Relaxed structures: In0.5625Al0.4375P/GaP0.5625Sb0.4375 on Al0.0625Ga0.9375As(001)

Each layer is strained to the substrate's lattice, and an alloy is one quasirandom cell.

Bulk In0.5625Al0.4375P, strained in its (001) plane (7 Al, 9 In and 16 P atoms), relaxed in r2SCAN+rVV10:
32
Lattice="7.9931 0 0 0 7.9931 0 0 0 11.4698" pbc="T T T"
Al 4.031 4.028 0.765
In 7.959 4.03 0.773
In 4.032 7.956 0.772
In 7.956 7.952 0.777
P 2.098 4.112 2.128
P 5.894 3.998 2.242
P 1.998 7.886 2.27
P 5.992 0 2.383
Al 5.979 2.046 3.617
In 2.013 2.05 3.612
Al 2.013 5.946 3.604
Al 5.979 5.948 3.61
P 3.996 5.892 4.929
P 7.992 5.88 4.904
P 4.108 2.097 5.043
P 7.883 2.105 5.017
Al 4.028 4.03 6.396
Al 7.961 4.029 6.392
In 4.031 7.957 6.396
In 7.953 7.956 6.394
P 1.999 4.001 7.654
P 5.993 4.113 7.77
P 2.005 0.004 7.857
P 5.981 7.889 7.974
In 2.022 2.06 9.292
In 5.975 2.057 9.293
In 2.021 5.94 9.292
Al 5.978 5.945 9.292
P 7.886 5.98 10.663
P 0.003 2.002 10.781
P 4.11 5.88 10.755
P 3.999 2.105 10.871

Bulk GaP0.5625Sb0.4375, strained in its (001) plane (16 Ga, 9 P and 7 Sb atoms), relaxed in r2SCAN+rVV10:
32
Lattice="7.9931 0 0 0 7.9931 0 0 0 11.5627" pbc="T T T"
Ga 0.161 0.158 0.714
Ga 0.045 3.863 0.846
Ga 3.81 7.99 0.879
Ga 3.987 3.982 0.997
Sb 6.031 0.022 2.216
P 1.93 0.046 2.255
P 6.053 3.936 2.256
P 1.965 3.956 2.251
Ga 1.876 5.991 3.488
Ga 1.979 2.009 3.626
Ga 6.172 5.853 3.643
Ga 5.995 2.099 3.773
P 0.051 2.018 5.018
P 3.925 2.026 5.016
P 0.088 5.968 5.015
Sb 3.965 5.983 5.032
Ga 0.114 0.004 6.32
Ga 0.132 3.989 6.35
Ga 3.859 0.171 6.469
Ga 3.832 3.84 6.496
P 1.94 0.05 7.85
Sb 6.031 0.065 7.888
P 1.934 3.949 7.855
Sb 6.024 3.942 7.891
Ga 1.975 5.976 9.103
Ga 1.87 2.024 9.267
Ga 5.97 6.004 9.405
Ga 6.184 2.001 9.583
P 0.118 2.039 10.886
Sb 3.946 2.019 10.875
Sb 0.068 5.979 10.864
Sb 3.888 5.959 10.877

A superlattice of the two layers (11 Al, 24 Ga, 13 In, 39 P and 9 Sb atoms), relaxed in r2SCAN:
96
Lattice="7.9931 0 0 0 7.9931 0 0 0 34.5625" pbc="T T T"
In 0.015 4.004 0.664
In 7.968 7.976 0.66
In 4.03 0.096 0.766
Al 3.997 3.895 0.776
P 2.078 4.059 2.132
P 5.933 3.968 2.169
P 1.974 7.91 2.233
P 6.029 0.016 2.327
Al 5.985 5.941 3.546
In 1.982 2.026 3.644
Al 6.008 2.043 3.596
Al 2.014 5.948 3.556
P 4.005 5.891 4.888
P 7.991 5.876 4.874
P 4.119 2.091 5.02
P 7.868 2.097 5.05
Al 4.032 4.03 6.377
Al 7.962 4.038 6.393
In 4.038 7.95 6.386
In 7.952 7.935 6.407
P 2.006 4.005 7.656
P 5.991 4.118 7.773
P 2.013 0 7.871
P 5.977 7.885 7.99
In 2.024 2.067 9.314
In 5.977 2.061 9.31
In 2.023 5.935 9.319
Al 5.979 5.942 9.312
P 7.882 5.967 10.697
P 0.001 2.01 10.818
P 4.118 5.87 10.784
P 4.004 2.112 10.908
Al 4.042 4.034 12.289
In 7.937 4.03 12.311
In 4.032 7.949 12.267
In 7.953 7.947 12.281
P 2.101 4.133 13.64
P 5.88 4.003 13.822
P 2.002 7.872 13.772
P 5.985 7.986 13.896
In 2.038 2.054 15.084
Al 2.016 5.949 15.143
Al 5.965 2.013 15.171
Al 5.972 5.979 15.187
P 7.927 2.041 16.5
P 0.014 5.947 16.479
P 3.976 5.963 16.528
P 4.07 2.019 16.601
Ga 0.087 0.013 17.743
Ga 3.887 7.971 17.833
Ga 4.013 4.008 17.948
Ga 7.976 3.98 17.892
P 1.957 0.02 19.191
P 1.974 3.981 19.216
P 6.022 3.984 19.314
Sb 6.017 7.982 19.304
Ga 1.906 5.996 20.494
Ga 1.981 2.006 20.583
Ga 6.145 5.849 20.746
Ga 5.997 2.115 20.792
P 0.068 2.022 22.026
P 3.913 2.03 22.032
P 0.111 5.97 22.041
Sb 3.942 5.983 22.114
Ga 0.121 0.009 23.354
Ga 0.148 3.988 23.383
Ga 3.851 0.187 23.517
Ga 3.827 3.828 23.553
P 1.936 0.058 24.905
Sb 6.034 0.071 24.937
P 1.93 3.945 24.918
Sb 6.035 3.943 24.945
Ga 1.97 5.98 26.166
Ga 1.866 2.022 26.333
Ga 5.97 6.01 26.474
Ga 6.193 2.001 26.65
Sb 3.94 2.019 27.942
Sb 0.073 5.99 27.95
P 0.127 2.031 27.968
Sb 3.88 5.962 27.952
Ga 0.17 0.166 29.394
Ga 3.788 0.004 29.524
Ga 0.056 3.858 29.489
Ga 3.968 3.977 29.641
Sb 6.01 0.046 30.855
P 6.05 3.921 30.868
P 1.961 3.957 30.94
P 1.944 0.061 30.962
Ga 6.157 5.846 32.221
Ga 1.874 5.994 32.205
Ga 2 2.029 32.373
Ga 5.975 2.118 32.431
P 0.011 5.975 33.643
P 0.005 2.009 33.692
Sb 4.017 5.901 33.682
P 3.978 2.114 33.782
